Relaxed structures from a DFT study of randomly placed Si atoms on Ti sites in TiSi2 (Fddd); 6.2 per 100 lattice sites, or 19% of the Ti sites

They can include metastable forms, forms that only their symmetry keeps from distorting, and reference structures, such as a clean host or a free molecule. Many lattices were held, and may come from another functional. Learned potentials proposed many of the starting structures, and made any amorphous part.

A periodic cell (153 Si and 57 Ti atoms), relaxed in PBEsol with the lattice free:
210
Lattice="-4.8034 -12.4288 4.429 4.8071 3.9982 12.867 -11.8092 8.1204 4.1708" pbc="T T T"
Si -3.585 0.866 2.09
Si -1.114 -0.666 2.17
Si -1.179 -3.428 2.27
Ti -4.759 -0.278 4.094
Si -7.121 1.151 4.184
Si -4.749 2.484 4.235
Si -9.433 2.692 4.248
Ti -7.086 3.997 4.21
Si -9.45 5.354 4.238
Si -2.52 -6.974 4.271
Si -4.789 -5.596 4.327
Si -4.686 -2.951 4.344
Si -2.408 -1.591 4.273
Si -2.483 1.147 4.346
Ti -4.792 -8.348 4.394
Ti -2.338 -4.32 4.352
Ti -7.165 -4.223 4.358
Si -7.092 -1.484 4.397
Ti -0.051 -0.095 4.37
Si -4.802 -11.093 4.501
Si -5.866 0.509 6.323
Si -10.513 0.677 6.307
Si -3.397 2.675 6.292
Si -5.932 3.331 6.346
Ti -5.859 6.125 6.301
Si -5.978 -5.007 6.442
Si -3.492 -3.497 6.449
Si -3.592 -0.914 6.44
Ti -13.005 1.94 6.385
Ti -8.202 1.95 6.42
Si -10.59 3.33 6.385
Si -8.228 4.782 6.375
Ti -10.644 6.06 6.391
Si -8.27 7.428 6.39
Si -8.385 -9.06 6.548
Si -6.032 -7.657 6.499
Si -10.762 -7.638 6.491
Ti -8.366 -6.275 6.541
Ti -3.557 -6.327 6.457
Si -1.174 -5.039 6.455
Si -10.746 -4.941 6.494
Ti -5.903 -2.315 6.545
Ti -1.202 -2.185 6.505
Ti -10.75 -2.005 6.543
Si -8.264 -0.824 6.478
Si 1.083 -0.752 6.498
Si -1.27 0.597 6.507
Si -0.989 3.61 6.522
Si -3.706 -9.095 6.608
Si -8.346 -3.495 6.61
Ti 1.1 1.977 6.583
Ti -6.029 -10.415 6.655
Si -12.073 -0.013 7.97
Si -2.213 -8.07 8.354
Si -4.583 1.166 8.439
Ti -4.621 4.028 8.408
Si -4.8 -7.143 8.545
Si -4.766 -4.404 8.492
Si -7.093 0.505 8.512
Si -9.482 1.318 8.502
Si -2.456 2.413 8.492
Si -11.745 2.715 8.498
Si -7.028 2.995 8.528
Si -11.788 5.297 8.536
Si -7.06 5.529 8.535
Si -9.385 6.772 8.54
Si -9.531 -7.369 8.615
Si -7.09 -5.721 8.596
Si -2.409 -5.452 8.565
Si -9.53 -4.893 8.622
Si 0.015 0.893 8.639
Ti -9.394 4.046 8.558
Ti -7.151 -8.404 8.712
Si -11.996 -5.656 8.666
Ti -14.218 -4.257 8.675
Si -2.314 -2.912 8.706
Si -12.001 -2.741 8.682
Si -9.534 -2.449 8.73
Si -7.084 -1.965 8.72
Si -4.603 -1.602 8.69
Si 0.035 -1.596 8.662
Si -14.305 -1.534 8.72
Ti -2.359 -0.229 8.664
Si 2.39 2.463 8.65
Si -4.901 -9.797 8.836
Si -0.008 3.363 8.77
Si -12.818 0.41 10.398
Si -3.504 -7.724 10.574
Ti -5.897 1.904 10.612
Si -3.506 3.24 10.605
Si -5.776 4.636 10.617
Si -1.07 4.755 10.574
Ti -3.473 6.013 10.602
Si -5.785 7.409 10.583
Si -8.276 8.928 10.646
Si -8.293 -7.319 10.74
Ti -1.245 -6.34 10.657
Ti -5.89 -6.213 10.688
Si -10.667 -0.878 10.747
Si -8.243 0.492 10.728
Ti -10.596 1.842 10.652
Ti -1.129 1.923 10.668
Si -8.264 3.031 10.661
Si -10.744 4.539 10.656
Si -3.504 -4.91 10.83
Si -8.269 -4.798 10.765
Si -15.451 -3.603 10.833
Si -10.638 -3.569 10.777
Si -1.114 -3.576 10.825
Si -5.847 -3.492 10.753
Ti 1.252 -2.184 10.838
Si -5.892 -0.822 10.788
Si -1.096 -0.835 10.808
Si -3.528 0.628 10.775
Si 1.266 0.6 10.766
Si 1.345 3.287 10.771
Ti -13.113 -2.241 10.927
Ti -8.265 -2.178 10.897
Ti -3.45 -2.12 10.927
Si -8.389 5.741 10.87
Si -0.007 2.75 12.746
Ti -7.03 3.902 12.736
Ti -2.28 4.045 12.69
Si -11.688 1.145 12.806
Si -9.424 2.557 12.842
Si -4.631 2.629 12.782
Ti -11.833 3.836 12.786
Si -4.666 5.283 12.772
Si 0.074 5.328 12.814
Si -7.001 6.625 12.782
Si -2.303 6.756 12.774
Ti -9.393 7.904 12.759
Ti -4.693 8.055 12.795
Si -7.056 9.076 12.804
Si -7.078 -7.033 12.854
Si -2.384 -5.931 12.907
Si -9.419 -5.597 12.882
Ti -11.853 -4.237 12.928
Si -4.8 -2.899 12.939
Si -11.738 -1.558 12.943
Ti -9.438 -0.19 12.927
Si -7.025 1.166 12.86
Si 2.477 1.235 12.892
Ti 2.466 4.004 12.899
Si -9.499 5.102 12.889
Si -4.822 -5.729 12.973
Ti -7.035 -4.26 12.954
Si -2.311 -3.543 12.973
Si -14.319 -3.092 13.006
Si -9.47 -2.953 12.989
Si 0.133 -2.73 12.967
Si -7.049 -1.478 12.978
Si -2.288 -1.076 12.989
Ti -4.66 -0.116 12.993
Ti 0.068 -0.017 12.965
Si -2.362 1.443 12.964
Si 1.248 2.317 14.755
Si -10.723 3.066 14.935
Si -5.868 3.252 14.88
Si -1.328 3.281 14.87
Si -8.084 4.717 14.869
Si -3.481 4.736 14.88
Ti -5.832 5.984 14.949
Ti -1.138 6.015 14.936
Si -8.175 7.291 14.95
Si -3.49 7.31 14.93
Ti -8.169 10.091 14.909
Si 1.174 -3.652 15.033
Ti -1.189 -2.292 15.04
Ti -8.236 1.86 15.005
Si -5.827 8.778 14.98
Ti -3.53 -6.438 15.123
Si -1.243 -5.066 15.076
Si -5.914 -5.023 15.108
Si -3.557 -3.688 15.122
Si -8.296 -3.617 15.096
Ti -10.706 -2.268 15.145
Ti -5.91 -2.273 15.116
Si -3.548 -1.133 15.124
Si 1.202 -0.977 15.083
Si -13.142 -0.915 15.089
Si -8.296 -0.944 15.074
Si -6.017 0.431 15.076
Si -1.08 0.417 15.147
Si -10.672 0.46 15.071
Si -1.099 -7.715 15.178
Si -3.584 1.462 15.362
Si -9.384 4.016 16.675
Ti -4.647 3.836 17.038
Si -11.8 1.584 17.107
Si -6.901 2.484 17.082
Si -6.908 5.32 17.116
Si -9.371 6.851 17.13
Ti -7.022 8.046 17.133
Si -6.972 10.811 17.081
Si -7.113 -3.019 17.232
Si -2.367 -3.027 17.237
Si -9.4 -1.588 17.24
Si -11.939 -0.869 17.242
Ti -7.118 -0.229 17.232
Si -9.356 1.157 17.226
Si -2.345 -5.673 17.284
Ti -4.737 -4.352 17.258
Si -4.745 -1.586 17.26
Si -4.79 0.99 17.378
Si -8.524 3.211 18.876
Ti -8.286 -2.3 19.38
Si -10.62 -0.937 19.403
Si -8.248 0.495 19.407
Ti -10.633 1.799 19.396

A periodic cell (153 Si and 57 Ti atoms), relaxed in PBEsol with the lattice free:
210
Lattice="-11.8816 -4.2697 -0.0124 2.2255 -12.3508 8.5887 -2.2498 8.214 12.8605" pbc="T T T"
Ti -10.752 -6.328 2.109
Si -1.222 -3.414 2.092
Ti -3.614 -2.139 2.14
Si -5.983 -0.803 2.121
Si -10.777 -3.601 2.175
Si -5.985 -3.483 2.165
Ti -8.376 -2.229 2.166
Si -1.247 -0.822 2.188
Si -8.309 -5.067 2.261
Si -9.574 -0.63 4.072
Si -2.508 -6.967 4.228
Si -4.792 -5.542 4.238
Ti -2.415 -4.253 4.21
Si -7.041 -1.489 4.239
Ti -9.608 -8.39 4.292
Si -7.27 -7.038 4.274
Si -9.538 -5.757 4.342
Si -0.038 -5.312 4.275
Ti -11.865 -4.365 4.328
Ti -7.14 -4.225 4.335
Si -9.506 -3.175 4.267
Si -4.751 -2.889 4.276
Si -0.104 -2.829 4.287
Si -11.98 -1.629 4.258
Si -2.358 -1.529 4.34
Ti -4.721 -0.142 4.329
Si -2.367 1.195 4.301
Si -5.946 -7.434 6.342
Si -1.331 -5.173 6.321
Ti -10.587 -2.062 6.334
Si -8.216 -0.544 6.346
Si -10.452 0.642 6.289
Si -8.667 -11.893 6.433
Si -3.78 -9.02 6.42
Si 0.897 -9.018 6.441
Si -1.288 -7.735 6.363
Ti -3.622 -6.282 6.4
Si -10.533 -4.763 6.413
Si -5.724 -4.721 6.386
Si -3.464 -3.454 6.372
Si -8.2 -3.083 6.367
Ti -5.831 -2.01 6.412
Si -1.079 0.936 6.413
Ti -3.447 2.031 6.449
Si -1.117 3.471 6.409
Si -6.287 -10.878 6.499
Ti -10.809 -10.402 6.523
Ti -1.463 -10.419 6.523
Si -8.36 -9.046 6.468
Si -8.092 -5.64 6.475
Si -3.502 -0.701 6.457
Si -5.829 0.739 6.452
Si -10.598 -7.647 6.611
Si -0.815 -1.669 6.553
Si -7.024 -7.958 8.405
Si -0.164 -4.572 8.439
Ti -9.306 -4.088 8.456
Si -2.196 -2.889 8.519
Si -11.738 -2.82 8.489
Si -9.378 -1.313 8.506
Ti -11.781 -0.009 8.503
Si -9.775 -15.278 8.559
Si -7.338 -13.808 8.585
Si -2.601 -13.808 8.601
Ti -9.717 -12.579 8.578
Ti -5.034 -12.493 8.558
Ti -0.247 -12.376 8.626
Si -9.453 -9.849 8.573
Si -5.039 -9.767 8.586
Si -0.2 -9.686 8.605
Ti -2.582 -8.372 8.606
Si -0.174 -7.168 8.586
Si -4.735 -6.883 8.573
Si -2.504 -5.651 8.584
Si -6.968 -5.261 8.584
Ti -4.629 -4.115 8.556
Si -6.981 -2.736 8.552
Si -4.597 -1.394 8.583
Ti -2.094 -0.156 8.56
Ti -7.001 -0.032 8.579
Si -9.411 1.299 8.564
Si -4.612 1.293 8.561
Si -6.998 2.717 8.588
Si -2.226 2.805 8.56
Ti -4.604 4.085 8.607
Si -7.374 -11.373 8.714
Si -2.714 -11.131 8.674
Si -9.504 -6.78 8.688
Si -11.503 -5.35 8.806
Si -10.47 -3.312 10.529
Si -8.284 -4.917 10.64
Si -10.583 -0.793 10.643
Si -3.422 0.556 10.648
Si -8.565 -13.332 10.657
Ti 1.004 -10.392 10.742
Si -3.701 -9.86 10.723
Si -10.86 -9.269 10.715
Si -6.217 -8.993 10.677
Si -1.258 -8.975 10.741
Si -8.346 -7.729 10.678
Si 1.062 -7.542 10.741
Si -3.663 -7.405 10.745
Ti -1.293 -6.274 10.736
Ti -5.994 -6.249 10.696
Si -3.597 -4.896 10.744
Si -5.901 -3.469 10.711
Ti -3.428 -2.172 10.704
Ti -8.214 -2.09 10.672
Si -5.834 -0.795 10.7
Si -12.9 0.544 10.687
Si -8.219 0.64 10.69
Ti -10.616 1.951 10.728
Ti -5.816 1.954 10.705
Ti -1.034 2.011 10.695
Si -3.45 3.087 10.703
Si -8.238 3.292 10.698
Si -5.961 4.664 10.698
Si -3.534 5.566 10.674
Si -1.354 -11.771 10.791
Si -6.071 -11.687 10.826
Ti -8.499 -10.442 10.805
Si -1.275 -3.624 10.792
Si -1.092 -0.819 10.872
Si -10.936 -6.771 10.973
Si -11.561 -3.857 12.627
Ti -4.844 -8.336 12.828
Ti -0.119 -8.343 12.844
Si -9.572 -5.526 12.751
Ti -7.171 -4.238 12.822
Si -7.033 -1.39 12.827
Si -11.785 -1.301 12.794
Ti -9.442 -0.069 12.809
Ti -4.652 -0.086 12.825
Si -11.827 1.149 12.847
Si -7.048 1.251 12.822
Si -2.395 1.353 12.779
Si -9.336 2.617 12.843
Ti -2.297 4.077 12.787
Si -4.701 5.41 12.848
Si -2.459 6.789 12.769
Si -4.765 -11.064 12.857
Si -7.221 -9.691 12.903
Si -2.48 -9.705 12.912
Ti -9.64 -8.349 12.878
Si -7.227 -7.022 12.858
Si -2.473 -7.014 12.878
Si -0.082 -5.628 12.929
Si -4.815 -5.544 12.87
Ti -2.45 -4.252 12.927
Si -4.735 -2.861 12.855
Si -9.295 -2.728 12.854
Si -4.682 2.718 12.852
Ti -7.069 4.013 12.852
Si -9.391 5.355 12.874
Si -9.746 -11.13 12.992
Si -2.384 -1.506 12.955
Si -0.2 -3.087 13.071
Si -11.757 3.78 13.13
Si -1.023 0.611 14.718
Si -13.003 -0.915 14.948
Si -8.287 -0.832 14.939
Si -5.894 0.624 14.937
Ti -5.979 -10.276 15.049
Si -3.607 -8.986 15.028
Si -8.272 -8.876 14.993
Si -1.299 -7.601 14.978
Si -5.98 -7.544 14.988
Si -10.734 -7.392 15.039
Ti -8.414 -6.193 14.971
Ti -3.597 -6.223 15.029
Si -5.981 -4.9 14.999
Si -8.313 -3.484 15.031
Ti -10.664 -2.199 14.952
Ti -5.93 -2.134 15.008
Si -3.622 -0.839 15.004
Si -10.639 0.553 14.976
Ti -8.258 1.92 14.998
Ti -3.463 1.973 14.988
Si -5.856 3.307 14.957
Si -10.774 -4.909 15.065
Si -1.304 -4.858 15.085
Si -3.611 -3.457 15.053
Si -10.623 -10.013 15.196
Ti -1.254 -2.09 15.157
Si -2.248 0.181 16.759
Ti -7.167 -8.303 17.143
Si -4.806 -6.954 17.14
Si -0.048 -6.814 17.149
Si -7.191 -5.518 17.137
Si -9.413 -1.453 17.11
Ti -7.091 -0.055 17.071
Si -9.501 -9.561 17.246
Si -9.523 -6.975 17.173
Si -11.886 -5.602 17.206
Si -2.402 -5.493 17.233
Ti -9.545 -4.214 17.223
Ti -4.817 -4.217 17.175
Ti -0.021 -4.073 17.15
Si -2.47 -2.93 17.248
Si -11.779 -2.807 17.18
Si -7.16 -2.808 17.171
Si -4.845 -1.499 17.203
Si -8.436 -7.73 19.326
Ti -10.811 -6.341 19.313
Ti -6.024 -6.292 19.305
Si -8.416 -5.222 19.305
Si -5.971 -3.569 19.325
Si -1.273 -3.465 19.329
Si -10.71 -9.012 19.416
Si -3.698 -4.893 19.36

A periodic cell (153 Si and 57 Ti atoms), relaxed in PBEsol with the lattice free:
210
Lattice="-11.7947 0.0791 -4.1715 -2.3557 -12.3104 8.5623 -2.5589 8.3008 12.9235" pbc="T T T"
Si -8.29 -0.607 -2.052
Si -10.663 0.801 -2.022
Si -11.635 -2.572 -0.158
Ti -2.429 0.043 0.016
Ti -9.45 -3.992 0.102
Si -7.116 -2.687 0.127
Si -9.505 -1.29 0.068
Si -4.787 -1.261 0.095
Ti -7.123 0.056 0.086
Ti -11.854 0.164 0.15
Si -9.463 1.411 0.06
Si -11.725 -5.265 0.217
Si -12.836 -1.798 1.832
Si -10.562 -6.812 2.098
Si -13.117 -7.503 2.213
Si -8.249 -4.724 2.23
Ti -3.559 -2.023 2.184
Si -10.556 -0.631 2.2
Si -5.935 -0.644 2.245
Si -1.279 -0.627 2.177
Si -8.285 0.776 2.236
Si -3.599 0.779 2.198
Ti -10.648 2.08 2.176
Ti -5.957 2.127 2.201
Si -10.626 -3.559 2.347
Si -5.938 -3.324 2.267
Ti -8.321 -1.993 2.266
Si -13.034 1.02 2.279
Si -12.946 3.504 2.276
Si -12.981 -4.791 2.414
Ti -9.482 -8.213 4.195
Si -11.78 -6.766 4.224
Si -9.575 -5.453 4.228
Si -11.835 -9.497 4.344
Si -7.129 -6.881 4.335
Si -2.479 -1.153 4.268
Si -11.716 1.142 4.304
Si -2.422 1.447 4.306
Si -9.482 2.821 4.315
Si -4.733 -5.369 4.36
Ti -7.1 -4.043 4.401
Ti -2.282 -3.991 4.417
Si -9.489 -2.718 4.401
Si -4.718 -2.691 4.386
Si -11.896 -1.398 4.364
Si -7.097 -1.257 4.39
Ti -9.452 0.003 4.375
Ti -4.759 0.084 4.402
Si -7.128 1.43 4.379
Si -4.788 2.869 4.356
Si -12.18 4.648 4.524
Ti -11.846 -4.133 4.588
Si -12.967 -6.416 6.335
Si -8.095 -5.671 6.251
Si -3.564 -8.891 6.43
Si -8.307 -8.819 6.442
Si -10.552 -7.536 6.382
Si -12.77 1.742 6.431
Si -10.755 3.423 6.397
Si -8.4 -11.554 6.47
Si -5.901 -10.598 6.521
Ti -10.644 -10.202 6.473
Si -12.988 -9.024 6.503
Si -5.928 -7.552 6.472
Ti -3.566 -6.142 6.492
Si -5.808 -4.687 6.513
Si -8.276 -3.151 6.533
Si -3.633 -0.577 6.548
Si -10.508 0.624 6.544
Ti -3.532 2.142 6.499
Ti -8.331 2.18 6.533
Si -5.948 3.454 6.502
Si -8.464 4.888 6.495
Ti -10.888 6.157 6.512
Si -10.58 -4.819 6.59
Si -3.545 -3.396 6.555
Ti -10.659 -2.055 6.569
Ti -5.915 -1.991 6.552
Si -13.001 -0.886 6.591
Si -8.235 -0.635 6.558
Si -5.957 0.84 6.552
Si -13.391 5.046 6.613
Si -13.065 -3.347 6.689
Si -9.296 -6.771 8.379
Si -2.406 -10.982 8.595
Si -7.145 -10.917 8.64
Si -9.468 -9.461 8.605
Si -4.811 -9.498 8.596
Si -14.192 -9.336 8.647
Ti -7.123 -8.175 8.638
Ti -2.41 -8.213 8.583
Ti -11.818 -8.019 8.597
Si -4.795 -6.84 8.61
Si -7.162 -5.408 8.633
Ti -11.914 0.168 8.641
Si -4.653 1.321 8.617
Ti -9.694 4.21 8.647
Si -11.987 5.396 8.593
Si -2.689 5.704 8.582
Si -14.174 -6.679 8.71
Si -2.469 -5.379 8.662
Si -11.966 -5.308 8.678
Ti -9.508 -4.054 8.675
Ti -4.761 -4.046 8.698
Si -11.858 -2.719 8.742
Si -7.17 -2.706 8.727
Si -2.329 -2.735 8.651
Si -4.722 -1.276 8.668
Si -9.497 -1.245 8.661
Ti -2.333 0.056 8.661
Si -9.587 1.515 8.66
Si -14.314 1.616 8.7
Si -12.076 2.891 8.671
Ti -14.455 4.262 8.749
Si -5.243 4.586 8.729
Si -7.512 5.725 8.661
Si -9.753 7.032 8.7
Si -14.243 -1.169 8.776
Ti -7.128 0.164 8.784
Si -2.405 2.847 8.751
Si -7.252 2.929 8.758
Ti -14.231 -3.994 8.889
Si -10.558 -6.29 10.417
Si -13.248 6.072 10.471
Ti -3.581 -10.22 10.71
Si -10.673 -8.956 10.74
Si -3.664 -7.526 10.718
Si -10.332 -2.943 10.732
Si -3.813 3.451 10.696
Ti -3.886 6.212 10.735
Si -5.944 -8.913 10.789
Si -8.234 -7.469 10.794
Ti -5.963 -6.142 10.793
Si -8.304 -4.702 10.815
Ti -3.603 -2.067 10.821
Si -8.395 -1.215 10.842
Si -5.9 -0.867 10.803
Si -10.837 -0.42 10.816
Si -3.487 0.585 10.823
Si -13.164 0.883 10.828
Si -8.361 1.228 10.82
Si -5.767 1.69 10.805
Ti -10.788 2.237 10.805
Si -6.199 7.449 10.834
Si -13.135 -7.558 10.911
Si -3.649 -4.758 10.879
Si -5.977 -3.449 10.856
Ti -13.022 -1.937 10.887
Si -13.163 3.4 10.886
Si -8.51 3.688 10.869
Si -10.796 4.924 10.863
Si -6.285 4.993 10.893
Ti -8.557 6.341 10.875
Si -13.018 -4.763 11.037
Si -11.596 -3.499 12.762
Ti -9.559 -8.116 12.922
Ti -4.76 -8.103 12.908
Si -11.885 -6.67 12.874
Si -9.628 -5.364 12.927
Si -9.293 -2.497 12.938
Ti -4.853 0.108 12.915
Ti -9.535 0.227 12.893
Si -11.954 1.574 12.922
Si -4.989 5.525 12.934
Si -2.712 7.006 12.855
Si -7.213 -6.792 12.958
Si -4.836 -5.391 12.985
Ti -7.224 -4.07 13.008
Si -4.834 -2.715 12.975
Si -14.406 -2.518 13.003
Si -7.166 -1.181 12.974
Si -11.919 -0.992 12.966
Si -7.199 1.572 12.991
Si -5.011 2.921 13.01
Si -9.653 2.973 13.007
Si -14.375 -5.102 13.079
Ti -14.307 0.173 13.05
Ti -7.323 4.283 13.083
Si -13.184 -3.49 15.038
Ti -10.801 -2.011 15.025
Si -6.032 -7.529 15.092
Ti -8.466 -6.055 15.121
Ti -3.621 -6.114 15.117
Si -10.889 -4.787 15.113
Si -6.063 -4.786 15.102
Si -8.44 -3.299 15.13
Si -3.673 -3.339 15.096
Ti -6.056 -1.963 15.085
Si -13.187 -0.965 15.084
Si -8.424 -0.634 15.073
Si -3.682 -0.614 15.069
Si -10.674 0.737 15.073
Si -6.064 0.829 15.09
Ti -8.474 2.183 15.145
Ti -3.704 2.159 15.121
Si -3.861 4.849 15.056
Si -15.62 -4.737 15.171
Ti -15.588 -1.953 15.171
Si -6.089 3.509 15.2
Si -7.359 -5.084 17.218
Ti -4.951 -3.951 17.214
Si -12.058 -2.666 17.212
Si -7.308 -2.546 17.23
Si -9.62 -1.228 17.223
Si -4.922 -1.183 17.207
Ti -7.292 0.181 17.224
Si -4.927 1.509 17.231
Ti -14.437 -3.999 17.295
Ti -9.705 -3.941 17.269
Si -6.072 -3.361 19.38
